Relaxed structures: BaAgAlH6

One point defect at a time was put into BaAgAlH6: Al vacancy; Ag vacancy; Al interstitial. The perfect cell has 36 atoms. Its lattice was held, and the atoms relaxed.

A neutral Al vacancy in BaAgAlH6 (F-43m), 36-atom cell, relaxed in PBEsol (VASP):
{"group": "P-43m", "cell": {"a": 7.666}, "sites": [["Ag", "1b", 0.5, 0.5, 0.5], ["Ag", "3d", 0, 0, 0.5], ["Al", "3c", 0, 0.5, 0.5], ["Ba", "4e", 0.247, 0.247, 0.247], ["H", "6f", 0, 0, 0.2791], ["H", "6g", 0.239, 0.5, 0.5], ["H", "12h", 0, 0.2666, 0.5]]}

A neutral Ag vacancy in BaAgAlH6 (F-43m), 36-atom cell, relaxed in PBEsol (VASP):
{"group": "P-43m", "cell": {"a": 7.666}, "sites": [["Ag", "3d", 0, 0, 0.5], ["Al", "1a", 0, 0, 0], ["Al", "3c", 0, 0.5, 0.5], ["Ba", "4e", 0.2615, 0.2615, 0.2615], ["H", "6f", 0, 0, 0.2376], ["H", "6g", 0.2199, 0.5, 0.5], ["H", "12h", 0, 0.26, 0.5]]}
